Relaxed crystal structures

Y(TeO3)F (P21/m), relaxed in r2SCAN+rVV10:
{"group": "P2_1/m", "cell": {"a": 4.392, "b": 7.06, "c": 6.748, "beta": 93.83}, "sites": [["Y", "2e", 0.0422, 0.25, 0.1203], ["Te", "2e", 0.7882, 0.25, 0.6405], ["O", "2e", 0.0805, 0.25, 0.4571], ["O", "4f", 0.0509, 0.5678, 0.1786], ["F", "2e", 0.5408, 0.25, 0.1279]]}

YInF6 (Amm2), relaxed in r2SCAN+rVV10:
{"group": "Amm2", "cell": {"a": 6.737, "b": 3.471, "c": 7.693}, "sites": [["Y", "2a", 0, 0, 0], ["In", "2b", 0.5, 0, 0.4932], ["F", "2a", 0, 0, 0.3006], ["F", "2b", 0.5, 0, 0.192], ["F", "4c", 0.1918, 0, 0.5941], ["F", "4c", 0.32, 0, 0.9019]]}

YInF6 (P-6), relaxed in r2SCAN+rVV10:
{"group": "P-6", "cell": {"a": 5.727, "c": 3.492}, "sites": [["Y", "1c", "1/3", "2/3", 0], ["In", "1f", "2/3", "1/3", 0.5], ["F", "3j", 0.4006, 0.3081, 0], ["F", "3k", 0.6005, 0.6762, 0.5]]}

YSnF7 (Imm2), relaxed in r2SCAN:
{"group": "Imm2", "cell": {"a": 5.512, "b": 6.358, "c": 7.893}, "sites": [["Y", "2a", 0, 0, 0], ["Sn", "2a", 0, 0, 0.4519], ["F", "4c", 0.2129, 0, 0.2395], ["F", "2a", 0, 0, 0.7121], ["F", "8e", 0.2622, 0.2637, 0.9875]]}

NaYCdF6 (P3), relaxed in r2SCAN+rVV10:
{"group": "P3", "cell": {"a": 5.911, "c": 3.513}, "sites": [["Y", "1b", "1/3", "2/3", 0], ["Cd", "1c", "2/3", "1/3", 0.5101], ["Na", "1a", 0, 0, 0.3191], ["F", "3d", 0.3781, 0.3048, 0.0061], ["F", "3d", 0.5994, 0.6898, 0.5024]]}

YInF6 (Pmn21), relaxed in r2SCAN+rVV10:
{"group": "Pmn2_1", "cell": {"a": 6.741, "b": 5.981, "c": 4.582}, "sites": [["Y", "2a", 0, 0.1224, 0.059], ["In", "2a", 0, 0.6094, 0.4706], ["F", "2a", 0, 0.2723, 0.6009], ["F", "2a", 0, 0.7881, 0.8607], ["F", "4b", 0.1861, 0.896, 0.3566], ["F", "4b", 0.1853, 0.4325, 0.151]]}

YInF6 (P21/m), relaxed in r2SCAN+rVV10:
{"group": "P2_1/m", "cell": {"a": 5.982, "b": 6.769, "c": 4.573, "beta": 91.65}, "sites": [["Y", "2e", 0.3644, 0.25, 0.0476], ["In", "2e", 0.8684, 0.25, 0.4575], ["F", "2e", 0.5373, 0.25, 0.6078], ["F", "2e", 0.023, 0.25, 0.8694], ["F", "4f", 0.1554, 0.0663, 0.3545], ["F", "4f", 0.6739, 0.0636, 0.1475]]}
